Relaxed structures: F-43m ZnS(110) on C2/c Bi2Se3O10(100)

6 cells of ZnS(110) on 2 of Bi2Se3O10(100), with [1-10] along [010]; the film is strained by −0.3% and −2.4% in the plane and +0.9% along its normal. The learned potential PET-MAD placed the film on the substrate, for up to three pairs of terminations. DFT then relaxed up to 6 Å on each side of the interface, with the rest of the substrate held and the rest of the film rigid, and the same atoms of each slab alone.

The strained slab of F-43m ZnS(110) alone (60 S and 60 Zn atoms), relaxed in r2SCAN+rVV10:
120
Lattice="7.4169 0 0 0 16.0572 0 0 0 30.72" pbc="T T F"
S 3.668 4.531 6.601
S 7.377 4.531 6.6
S 3.667 9.883 6.6
S 7.376 9.883 6.6
S 3.668 15.235 6.599
S 7.376 15.235 6.601
Zn 1.813 0.267 7.186
Zn 5.522 0.267 7.185
Zn 1.813 5.62 7.186
Zn 5.521 5.62 7.187
Zn 1.812 10.972 7.186
Zn 5.52 10.972 7.186
Zn 3.672 3.335 8.569
Zn 7.381 3.335 8.569
Zn 3.672 8.687 8.568
Zn 7.381 8.688 8.569
Zn 3.672 14.04 8.569
Zn 7.381 14.039 8.569
S 1.817 1.957 8.687
S 5.526 1.957 8.688
S 1.817 7.309 8.688
S 5.526 7.309 8.687
S 1.817 12.661 8.688
S 5.525 12.662 8.688
Zn 1.818 0.635 10.601
Zn 5.527 0.635 10.601
S 3.672 4.61 10.552
S 7.381 4.611 10.552
Zn 1.819 5.987 10.601
Zn 5.527 5.987 10.601
S 3.671 9.963 10.551
S 7.38 9.963 10.551
Zn 1.819 11.339 10.601
Zn 5.526 11.339 10.601
S 3.672 15.316 10.552
S 7.38 15.315 10.552
S 1.819 1.956 12.487
S 5.527 1.956 12.487
Zn 3.674 3.325 12.488
Zn 7.382 3.325 12.488
S 1.819 7.309 12.487
S 5.527 7.309 12.487
Zn 3.674 8.678 12.488
Zn 7.382 8.678 12.488
S 1.819 12.661 12.487
S 5.527 12.661 12.487
Zn 3.674 14.03 12.488
Zn 7.382 14.03 12.488
Zn 1.82 0.649 14.404
Zn 5.528 0.649 14.404
S 3.673 4.632 14.403
S 7.382 4.632 14.403
Zn 1.82 6.001 14.404
Zn 5.528 6.001 14.404
S 3.673 9.985 14.403
S 7.382 9.985 14.403
Zn 1.82 11.354 14.404
Zn 5.528 11.354 14.404
S 3.673 15.337 14.403
S 7.382 15.337 14.403
S 1.819 1.956 16.319
S 5.527 1.956 16.319
Zn 3.674 3.325 16.32
Zn 7.382 3.325 16.32
S 1.819 7.309 16.319
S 5.527 7.309 16.319
Zn 3.674 8.678 16.32
Zn 7.382 8.678 16.32
S 1.819 12.661 16.319
S 5.527 12.661 16.319
Zn 3.674 14.03 16.32
Zn 7.382 14.03 16.32
Zn 1.82 0.649 18.236
Zn 5.528 0.649 18.236
S 3.673 4.632 18.235
S 7.382 4.632 18.235
Zn 1.82 6.001 18.236
Zn 5.528 6.001 18.236
S 3.673 9.985 18.235
S 7.382 9.985 18.235
Zn 1.82 11.354 18.236
Zn 5.528 11.354 18.236
S 3.673 15.337 18.235
S 7.382 15.337 18.235
Zn 3.673 3.314 20.12
Zn 7.382 3.314 20.12
Zn 3.673 8.666 20.12
Zn 7.382 8.666 20.12
Zn 3.673 14.019 20.12
Zn 7.382 14.019 20.12
S 1.819 1.936 20.173
S 5.527 1.936 20.173
S 1.819 7.288 20.173
S 5.527 7.288 20.173
S 1.819 12.64 20.173
S 5.527 12.64 20.173
S 3.672 4.635 22.036
S 7.38 4.635 22.036
S 3.672 9.988 22.036
S 7.38 9.988 22.036
S 3.672 15.34 22.036
S 7.38 15.34 22.036
Zn 1.819 0.66 22.153
Zn 5.527 0.66 22.153
Zn 1.819 6.012 22.153
Zn 5.527 6.012 22.153
Zn 1.819 11.365 22.153
Zn 5.527 11.365 22.153
Zn 3.667 2.946 23.535
Zn 7.376 2.946 23.535
Zn 3.667 8.299 23.535
Zn 7.376 8.299 23.535
Zn 3.667 13.651 23.535
Zn 7.376 13.651 23.535
S 1.814 1.855 24.121
S 5.523 1.855 24.121
S 1.814 7.208 24.121
S 5.523 7.208 24.121
S 1.814 12.56 24.121
S 5.523 12.56 24.121
